Relaxed surfaces of AgLiAl2Zn4O8 (Pc)

Miller indices refer to the conventional cell with roughly a = 8.4 Å, b = 5.4 Å, c = 8.4 Å, beta = 103.2°. A slab's termination, or an adsorbate's site, needn't be the most stable one. Unless it was free, the lattice is the bulk crystal's, which may come from another functional.

A (11-1) slab (6 Ag, 12 Al, 6 Li, 48 O and 24 Zn atoms), relaxed in r2SCAN with the first 32 atoms held:
96
Lattice="9.9751 0 0 4.5634 8.8819 0 0 0 26.433" pbc="T T F"
Ag 8.32 8.13 11.387
Li 11.156 3.699 11.497
O 2.737 1.298 11.564
O 10.101 5.553 11.613
Zn 0.9 0.617 11.833
Zn 8.216 4.948 11.812
O 9.796 2.292 11.924
O 6.933 6.42 11.999
Zn 6.343 0.894 12.475
O 5.222 2.545 12.508
Zn 3.714 5.244 12.496
O 12.478 6.76 12.786
Al 3.515 2.201 12.86
O 2.583 3.701 12.971
Al 10.744 6.526 12.952
O 10.019 8.135 13.077
O 5.194 8.235 13.307
Al 8.934 2.464 13.469
O 7.92 3.914 13.463
Al 6.176 6.782 13.545
O 7.962 0.999 13.626
Zn 6.022 3.716 13.897
O 5.072 5.452 13.917
Zn 13.318 8.098 13.97
O 3.521 1.332 14.397
O 10.467 5.7 14.492
Zn 11.498 4.014 14.586
Zn 8.763 8.361 14.58
O 10.035 2.705 14.821
O 7.394 6.943 14.828
Li 8.591 5.174 14.911
Ag 1.365 0.83 15.046
Ag 4.79 6.31 7.19
Li 8.075 1.907 7.44
O 4.369 8.376 7.351
O 7.227 3.576 7.511
O 6.91 0.514 7.819
Zn 5.443 3.286 7.85
O 3.982 4.429 7.775
Zn 12.581 7.906 7.927
O 2.303 0.663 8.399
O 9.501 5.053 8.526
Al 0.587 0.356 8.639
Zn 10.517 3.513 8.706
Al 7.79 4.704 8.705
Zn 7.804 7.929 8.651
O 9.614 1.859 8.795
O 6.942 6.259 8.816
O 12.215 6.378 9.053
Al 5.966 0.65 9.257
O 4.953 2.091 9.318
Al 3.233 4.923 9.278
O 9.558 8.055 9.421
Zn 3.065 1.902 9.69
Zn 10.372 6.291 9.747
O 2.108 3.634 9.76
O 5.11 8.388 10.215
O 7.543 3.903 10.3
Zn 8.482 2.167 10.416
Zn 5.763 6.512 10.386
O 4.401 5.105 10.627
O 7.047 0.858 10.657
Li 5.635 3.365 10.753
Ag 12.936 7.87 10.843
Ag 6.707 1.041 15.555
Li 4.149 5.478 15.666
O 5.731 3.127 15.757
O 13.123 7.354 15.787
Zn 3.918 2.432 16.031
Zn 11.242 6.785 15.98
O 2.763 4.06 16.15
O 9.895 8.214 16.164
Zn 9.304 2.708 16.681
O 8.19 4.355 16.653
Zn 6.677 7.029 16.711
O 5.499 8.558 17.006
Al 6.506 3.983 17.104
O 8.462 1.05 17.209
O 5.565 5.486 17.219
Al 13.729 8.321 17.178
O 3.667 1.195 17.556
Al 11.879 4.222 17.729
Zn 9.061 5.668 17.723
O 10.937 5.725 17.651
Zn 1.781 1.211 17.752
Al 9.175 8.582 17.761
O 10.829 2.83 17.889
O 8.083 7.225 18.042
Zn 7.008 1.204 18.484
O 6.636 3.032 18.566
Zn 4.199 5.802 18.556
O 13.375 7.472 18.638
O 10.487 8.654 18.894
Li 11.583 7.131 18.984
O 2.974 4.439 19.08
Ag 4.613 3.119 19.211

A (010) slab (4 Ag, 8 Al, 4 Li, 32 O and 16 Zn atoms), relaxed in r2SCAN:
64
Lattice="8.3592 0 0 1.9015 8.1531 0 0 0 23.5874" pbc="T T F"
O 2.406 4.246 7.135
Ag 3.6 5.983 7.286
O 5.538 6.824 7.26
O 5.752 0.587 7.499
O 8.382 2.627 7.451
Zn 1.151 1.183 7.649
Zn 3.8 3.129 7.639
Zn 6.382 5.212 7.679
Zn 8.803 7.298 7.666
O 8.276 5.466 7.767
O 3.011 1.421 8.022
Al 9.272 4.012 7.998
Al 4.194 0.096 8.08
Li 6.742 2.045 8.137
O 5.495 3.645 8.393
O 2.185 7.772 8.363
O 1.273 3.685 9.752
O 6.26 7.933 9.835
Al 0.041 0.014 10.086
O 7.262 1.362 10.146
Li 2.621 1.979 10.052
Al 5.129 4.024 10.121
Ag 7.657 6.145 10.13
O 4.095 5.431 10.227
O 1.564 0.514 10.831
Zn 5.476 1.039 10.846
O 4.304 2.643 10.833
Zn 8.114 2.995 10.814
Zn 2.273 5.033 10.765
Zn 4.76 7.146 10.808
O 6.637 4.295 10.968
O 9.693 6.769 10.959
O 2.457 4.295 12.62
O 5.514 6.769 12.628
Zn 1.296 1.039 12.742
O 5.743 0.514 12.756
O 8.483 2.643 12.754
Zn 3.935 2.995 12.774
Zn 6.452 5.033 12.822
Zn 8.94 7.146 12.78
O 3.082 1.362 13.441
O 8.275 5.431 13.361
Al 4.22 0.014 13.501
Li 6.8 1.979 13.535
Al 0.949 4.024 13.467
Ag 3.477 6.145 13.457
O 5.452 3.685 13.835
O 2.081 7.933 13.752
O 1.316 3.645 15.194
O 6.365 7.772 15.224
Al 8.374 0.096 15.508
Li 2.563 2.045 15.451
O 7.191 1.421 15.565
Al 5.092 4.012 15.589
O 4.096 5.466 15.82
Zn 5.33 1.183 15.938
Zn 7.979 3.129 15.949
Zn 2.202 5.212 15.908
Zn 4.624 7.298 15.922
O 1.572 0.587 16.089
O 4.203 2.627 16.137
Ag 7.78 5.983 16.302
O 9.718 6.824 16.327
O 6.585 4.246 16.452
